Relaxed structures: I41/amd TaBO4(110) on Pnma MoO3(100)

3 cells of TaBO4(110) on 5 of MoO3(100), with [001] along [011]; the film is strained by +3.4% and −3.6% in the plane and +0.3% along its normal. The learned potential PET-MAD placed the film on the substrate, for up to three pairs of terminations. DFT then relaxed up to 6 Å on each side of the interface, with the rest of the substrate held and the rest of the film rigid, and the same atoms of each slab alone.

The interface (24 B, 30 Mo, 186 O and 24 Ta atoms), relaxed in r2SCAN+rVV10:
264
Lattice="3.6869 3.9015 0 -11.0606 7.8029 0 0 0 53.76" pbc="T T F"
O -2.768 4.014 7.186
O 0.919 4.014 7.186
O -10.141 7.915 7.186
O -6.454 7.915 7.186
O -2.768 7.915 7.186
Mo -2.768 4.184 8.842
Mo 0.919 4.184 8.842
Mo -10.141 8.085 8.842
Mo -6.454 8.085 8.842
Mo -2.767 8.085 8.842
O -2.769 2.015 9.058
O 0.918 2.015 9.058
O -6.456 5.917 9.058
O -2.769 5.917 9.058
O -6.456 9.818 9.058
O -4.612 3.886 9.383
O -0.925 3.886 9.383
O 2.762 3.886 9.383
O -8.299 7.788 9.383
O -4.612 7.788 9.383
O -2.769 3.903 11.22
O 0.917 3.903 11.22
O -10.143 7.804 11.22
O -6.456 7.804 11.22
O -2.769 7.804 11.22
O -0.927 1.88 11.52
O -4.614 5.781 11.52
O -0.927 5.781 11.52
O -8.3 9.682 11.52
O -4.614 9.682 11.52
Mo -4.61 3.609 11.747
Mo -0.923 3.609 11.747
Mo 2.764 3.609 11.747
Mo -8.297 7.511 11.747
Mo -4.61 7.511 11.747
O -4.609 3.767 13.412
O -0.922 3.767 13.412
O 2.765 3.767 13.412
O -8.296 7.669 13.412
O -4.609 7.669 13.412
O 0.922 1.817 14.007
O -6.452 5.718 14.007
O -2.765 5.718 14.007
O 0.922 5.718 14.007
O -6.452 9.62 14.007
Mo 0.922 1.651 15.673
Mo -6.452 5.553 15.673
Mo -2.765 5.553 15.673
Mo 0.922 5.553 15.673
Mo -6.452 9.454 15.673
O -2.765 3.819 15.896
O 0.922 3.819 15.896
O -10.139 7.721 15.896
O -6.452 7.721 15.896
O -2.765 7.721 15.896
O -0.922 1.95 16.204
O -8.295 5.852 16.204
O -4.609 5.852 16.204
O -0.922 5.852 16.204
O -8.296 9.753 16.204
O -2.765 1.951 18.024
O 0.922 1.951 18.024
O -6.452 5.853 18.024
O -2.765 5.853 18.024
O -6.452 9.754 18.024
O -4.609 3.984 18.332
O -0.922 3.984 18.332
O 2.765 3.984 18.332
O -8.296 7.885 18.332
O -4.609 7.885 18.332
Mo -0.922 2.25 18.555
Mo -8.296 6.152 18.555
Mo -4.609 6.152 18.555
Mo -0.922 6.152 18.555
Mo -8.296 10.053 18.555
O -0.922 2.085 20.22
O -8.295 5.986 20.22
O -4.609 5.986 20.22
O -0.922 5.986 20.22
O -8.296 9.888 20.22
O -2.765 4.035 20.815
O 0.922 4.035 20.815
O -10.139 7.937 20.815
O -6.452 7.937 20.815
O -2.765 7.937 20.815
Mo -2.772 4.196 22.477
Mo 0.921 4.197 22.477
Mo -10.137 8.097 22.477
Mo -6.453 8.102 22.478
Mo -2.765 8.098 22.479
O -2.757 2.025 22.703
O 0.911 2.023 22.701
O -6.448 5.926 22.706
O -2.787 5.925 22.707
O -6.443 9.831 22.704
O -4.614 3.877 23.011
O -0.929 3.92 22.993
O 2.767 3.876 23.004
O -8.293 7.812 23.011
O -4.609 7.806 23.013
O 0.911 3.893 24.823
O -10.125 7.799 24.849
O -6.451 7.808 24.837
O -2.766 7.783 24.838
O -2.781 3.883 24.855
O -0.926 1.857 25.002
O -4.617 5.76 25.142
O -0.933 5.744 25.22
O -8.293 9.683 25.223
O -4.597 9.677 25.169
Mo -4.619 3.586 25.395
Mo -0.926 3.566 25.353
Mo 2.765 3.626 25.358
Mo -8.289 7.507 25.4
Mo -4.614 7.492 25.363
O -0.922 3.566 27.017
O 2.746 3.915 26.996
O -4.616 7.651 27.022
O -4.655 3.785 27.05
O -8.248 7.664 27.059
O -0.366 5.346 29.021
O -5.228 6.074 29.345
O -10.21 7.326 29.326
O 2.13 2.567 29.374
O -2.597 4.222 29.353
O -3.948 9.146 29.361
B -1.536 5.022 29.71
B -6.429 5.659 30.084
B -7.706 10.791 30.083
Ta -3.2 2.633 30.34
Ta -4.592 7.611 30.327
Ta -9.555 8.833 30.348
O -1.425 2.755 30.894
O -1.482 5.76 30.912
O -2.7 8.234 30.947
O -7.647 9.45 30.927
O -0.339 0.3 31.019
O -6.457 6.912 30.979
O 0.91 4.872 31.621
O 0.847 2.321 31.714
O -3.994 3.79 31.686
O -3.896 6.28 31.675
O -8.841 7.501 31.67
O -5.282 8.891 31.687
Ta -0.978 1.628 32.445
B 0.854 3.64 32.41
Ta -7.079 8.209 32.447
B -5.231 10.158 32.443
B -3.977 5.038 32.455
Ta -2.126 6.959 32.456
O -0.343 3.531 33.196
O 2.052 3.75 33.244
O -5.188 4.884 33.216
O -2.792 5.135 33.236
O -7.722 6.369 33.233
O -6.437 10.046 33.216
O -0.89 6.171 33.849
O 0.323 0.93 33.866
O -2.212 2.458 33.856
O -5.806 7.45 33.853
O -3.411 7.676 33.855
O -8.34 8.958 33.856
Ta -1.549 4.306 34.618
Ta -6.465 5.607 34.618
Ta -7.694 10.809 34.618
B 0.296 6.257 34.669
B -4.62 7.558 34.669
B -9.536 8.858 34.669
O 1.637 2.304 35.444
O -3.279 3.605 35.444
O 0.179 5.013 35.449
O -4.737 6.314 35.449
O -9.653 7.614 35.449
O -4.508 8.807 35.444
O -0.82 2.955 36.032
O -5.736 4.256 36.032
O 2.636 4.364 36.025
O -2.28 5.664 36.025
O -7.196 6.965 36.025
O -6.965 9.458 36.032
B -0.934 1.706 36.806
B -2.163 6.908 36.806
B -7.078 8.209 36.806
Ta 0.911 3.658 36.857
Ta -4.005 4.959 36.857
Ta -5.234 10.161 36.857
O -2.122 1.589 37.624
O 0.258 1.819 37.62
O -3.351 6.791 37.624
O -0.971 7.021 37.62
O -8.267 8.091 37.624
O -5.886 8.321 37.62
O 2.18 2.888 38.247
O -2.736 4.188 38.247
O -7.652 5.489 38.247
O -0.355 4.419 38.254
O -5.271 5.72 38.254
O -6.5 10.922 38.254
Ta 0.294 6.257 39.016
Ta -4.622 7.557 39.016
Ta -9.537 8.858 39.016
B -1.548 4.307 39.067
B -6.464 5.607 39.067
B -7.693 10.809 39.067
O -0.207 0.354 39.841
O -1.665 3.062 39.847
O -1.436 5.556 39.841
O -6.352 6.856 39.841
O -2.894 8.264 39.847
O -7.81 9.565 39.847
O 0.792 2.413 40.423
O -4.123 3.714 40.423
O 1.023 4.906 40.43
O -3.892 6.206 40.43
O -8.808 7.507 40.43
O -5.352 8.916 40.423
B 0.91 3.657 41.204
B -4.006 4.958 41.204
B -5.235 10.16 41.204
Ta -0.932 1.708 41.255
Ta -2.161 6.909 41.255
Ta -7.077 8.21 41.255
O -0.283 3.55 42.014
O 2.105 3.759 42.011
O -5.199 4.851 42.014
O -2.811 5.059 42.011
O -7.726 6.36 42.011
O -6.428 10.053 42.014
O 0.334 0.94 42.639
O -2.193 2.466 42.647
O -0.895 6.142 42.639
O -5.811 7.443 42.639
O -3.422 7.668 42.647
O -8.338 8.969 42.647
Ta -1.55 4.308 43.423
Ta -6.466 5.609 43.423
B 0.297 6.256 43.43
B -4.619 7.557 43.43
B -9.535 8.857 43.43
Ta -7.695 10.811 43.423
O 1.576 2.326 44.188
O -3.339 3.626 44.188
O 0.236 4.989 44.193
O -4.68 6.289 44.193
O -9.596 7.59 44.193
O -4.568 8.828 44.188
O -0.981 3.009 44.917
O -5.897 4.31 44.917
O 2.792 4.314 44.901
O -2.124 5.614 44.901
O -7.04 6.915 44.901
O -7.126 9.512 44.917
Ta 0.91 3.656 45.53
Ta -4.006 4.956 45.53
Ta -5.235 10.158 45.53
B -0.935 1.707 45.804
B -2.164 6.909 45.804
B -7.08 8.209 45.804
O 0.26 2.141 46.532
O -4.655 3.441 46.532
O 1.563 5.162 46.537
O -3.353 6.463 46.537
O -8.269 7.763 46.537
O -5.884 8.643 46.532

The strained slab of I41/amd TaBO4(110) alone (24 B, 96 O and 24 Ta atoms), relaxed in r2SCAN+rVV10:
144
Lattice="3.6869 3.9015 0 -11.0606 7.8029 0 0 0 30.72" pbc="T T F"
O -8.867 9.774 6.604
O -2.722 3.838 6.907
O -5.298 5.974 6.934
O -4.014 9.014 6.915
O -6.643 10.899 6.942
O -0.323 4.704 6.966
B -7.701 10.095 7.295
B -1.547 4.292 7.669
B -6.505 5.546 7.658
Ta 0.302 6.247 7.935
Ta -4.654 7.495 7.918
Ta -9.73 8.591 7.926
O -0.453 0.655 8.472
O -1.613 5.651 8.501
O -6.554 6.871 8.522
O -7.76 9.354 8.499
O -1.547 3.098 8.62
O -2.789 8.195 8.562
O 0.903 2.431 9.205
O -4.097 3.694 9.248
O 0.961 4.971 9.308
O -3.97 6.21 9.274
O -8.944 7.422 9.272
O -5.353 8.828 9.254
Ta -0.897 1.767 10.031
B 0.959 3.657 10.001
B -4.016 4.938 10.024
Ta -2.168 6.892 10.029
Ta -7.121 8.145 10.039
B -5.272 10.07 10.037
O -0.235 3.541 10.838
O 2.16 3.764 10.779
O -5.207 4.826 10.821
O -2.808 5.05 10.794
O -7.745 6.317 10.795
O -6.452 9.968 10.823
O 0.343 0.936 11.435
O -0.904 6.141 11.435
O -5.833 7.424 11.433
O -3.438 7.649 11.44
O -8.352 8.928 11.437
O -2.194 2.463 11.455
Ta -1.554 4.293 12.2
Ta -6.47 5.593 12.2
Ta -7.699 10.795 12.2
B 0.29 6.244 12.252
B -4.625 7.545 12.252
B -9.541 8.845 12.252
O 1.631 2.291 13.026
O -3.285 3.592 13.026
O 0.173 5 13.032
O -4.743 6.3 13.032
O -9.658 7.601 13.032
O -4.514 8.794 13.026
O -0.825 2.942 13.615
O -5.741 4.242 13.615
O 2.631 4.351 13.608
O -2.285 5.651 13.608
O -7.201 6.952 13.608
O -6.97 9.444 13.615
B -0.939 1.693 14.389
Ta 0.906 3.645 14.44
Ta -4.01 4.946 14.44
B -2.168 6.895 14.389
B -7.084 8.196 14.389
Ta -5.239 10.147 14.44
O -2.127 1.576 15.207
O 0.253 1.805 15.203
O -3.356 6.778 15.207
O -0.976 7.007 15.203
O -8.272 8.078 15.207
O -5.892 8.308 15.203
O 2.175 2.874 15.83
O -2.741 4.175 15.83
O -0.36 4.406 15.837
O -7.657 5.475 15.83
O -5.276 5.707 15.837
O -6.505 10.909 15.837
B -1.553 4.293 16.649
B -6.469 5.594 16.649
Ta 0.289 6.244 16.598
Ta -4.627 7.544 16.598
Ta -9.543 8.845 16.598
B -7.698 10.796 16.649
O -0.212 0.34 17.424
O -1.67 3.049 17.429
O -1.441 5.542 17.424
O -6.357 6.843 17.424
O -2.899 8.251 17.429
O -7.815 9.552 17.429
O 0.787 2.4 18.005
O -4.129 3.7 18.005
O 1.018 4.893 18.013
O -3.898 6.193 18.013
O -8.814 7.494 18.013
O -5.358 8.902 18.005
Ta -0.938 1.694 18.837
B 0.904 3.644 18.786
B -4.011 4.944 18.786
Ta -2.167 6.896 18.837
Ta -7.082 8.197 18.837
B -5.24 10.146 18.786
O -0.288 3.537 19.597
O 2.1 3.746 19.593
O -5.204 4.838 19.597
O -2.816 5.046 19.593
O -7.732 6.347 19.593
O -6.433 10.04 19.597
O 0.328 0.927 20.222
O -2.198 2.453 20.23
O -0.901 6.129 20.222
O -5.816 7.43 20.222
O -3.427 7.655 20.23
O -8.343 8.956 20.23
Ta -1.555 4.295 21.006
Ta -6.471 5.596 21.006
B 0.292 6.243 21.013
B -4.624 7.544 21.013
B -9.54 8.844 21.013
Ta -7.7 10.798 21.006
O 1.571 2.313 21.77
O -3.345 3.613 21.77
O 0.231 4.976 21.775
O -4.685 6.276 21.775
O -9.601 7.577 21.775
O -4.574 8.815 21.77
O -0.986 2.996 22.499
O -5.902 4.296 22.499
O 2.787 4.301 22.483
O -2.129 5.601 22.483
O -7.045 6.902 22.483
O -7.131 9.498 22.499
Ta 0.905 3.643 23.112
Ta -4.011 4.943 23.112
Ta -5.24 10.145 23.112
B -0.94 1.694 23.387
B -2.169 6.896 23.387
B -7.085 8.196 23.387
O 0.255 2.128 24.114
O -4.661 3.428 24.114
O 1.558 5.149 24.12
O -3.358 6.45 24.12
O -8.274 7.75 24.12
O -5.89 8.63 24.114
